Relaxed surfaces of IrTe2 (Pa-3)

Miller indices refer to the conventional cell with roughly a = 6.5 Å. A slab's termination, or an adsorbate's site, needn't be the most stable one. Unless it was free, the lattice is the bulk crystal's, which may come from another functional.

A (100) slab (8 Ir and 16 Te atoms), relaxed in RPBE:
24
Lattice="6.5832 0 0 0 6.5832 0 0 0 25.9408" pbc="T T F"
Te 2.312 2.27 7.142
Te 0.98 5.561 7.142
Ir 0.077 3.255 8.217
Ir 3.214 6.547 8.217
Te 5.743 0.788 8.742
Te 4.131 4.08 8.742
Te 2.418 0.944 10.497
Te 0.873 4.236 10.497
Ir 0.003 0.085 11.359
Ir 3.288 3.377 11.359
Te 5.748 2.533 12.158
Te 4.127 5.824 12.158
Te 2.456 2.533 13.783
Te 0.835 5.824 13.783
Ir 3.295 0.085 14.582
Ir 6.58 3.377 14.582
Te 5.71 0.944 15.444
Te 4.165 4.236 15.444
Te 2.452 0.788 17.199
Te 0.84 4.08 17.199
Ir 3.369 3.255 17.724
Ir 6.506 6.547 17.724
Te 5.604 2.27 18.799
Te 4.271 5.561 18.799

A (100) slab with H added as an adsorbate (1 H, 8 Ir and 16 Te atoms), relaxed in RPBE with the first 12 atoms held:
25
Lattice="6.5832 0 0 0 6.5832 0 0 0 25.9408" pbc="T T F"
Te 2.312 2.27 5.892
Te 0.98 5.561 5.892
Ir 0.077 3.255 6.967
Ir 3.214 6.547 6.967
Te 5.743 0.788 7.492
Te 4.131 4.08 7.492
Te 2.418 0.944 9.247
Te 0.873 4.236 9.247
Ir 0.003 0.085 10.109
Ir 3.288 3.377 10.109
Te 5.748 2.533 10.908
Te 4.127 5.824 10.908
Te 2.451 2.521 12.533
Te 0.844 5.822 12.523
Ir 0.009 3.378 13.344
Ir 3.285 0.08 13.356
Te 5.713 0.948 14.187
Te 4.172 4.227 14.182
Te 2.452 0.801 15.943
Te 0.816 4.128 15.921
Ir 6.499 0.001 16.485
Ir 3.326 3.299 16.575
Te 5.678 2.327 17.531
Te 4.276 5.627 17.607
H 2.778 2.953 18.043

A (100) slab with O2H added as an adsorbate (1 H, 8 Ir, 2 O and 16 Te atoms), relaxed in RPBE with the first 12 atoms held:
27
Lattice="6.5832 0 0 0 6.5832 0 0 0 25.9408" pbc="T T F"
Te 2.312 2.27 5.892
Te 0.98 5.561 5.892
Ir 0.077 3.255 6.967
Ir 3.214 6.547 6.967
Te 5.743 0.788 7.492
Te 4.131 4.08 7.492
Te 2.418 0.944 9.247
Te 0.873 4.236 9.247
Ir 0.003 0.085 10.109
Ir 3.288 3.377 10.109
Te 5.748 2.533 10.908
Te 4.127 5.824 10.908
Te 2.433 2.492 12.512
Te 0.854 5.802 12.508
Ir 3.293 0.066 13.38
Ir 6.581 3.37 13.353
Te 5.725 0.93 14.171
Te 4.151 4.183 14.205
Te 2.469 0.809 15.923
Te 0.818 4.156 15.875
Ir 6.516 0.028 16.481
Ir 3.367 3.348 16.566
Te 5.774 2.369 17.521
Te 4.304 5.665 17.573
O 2.489 3.036 18.425
O 3.185 2.086 19.318
H 3.445 2.693 20.039
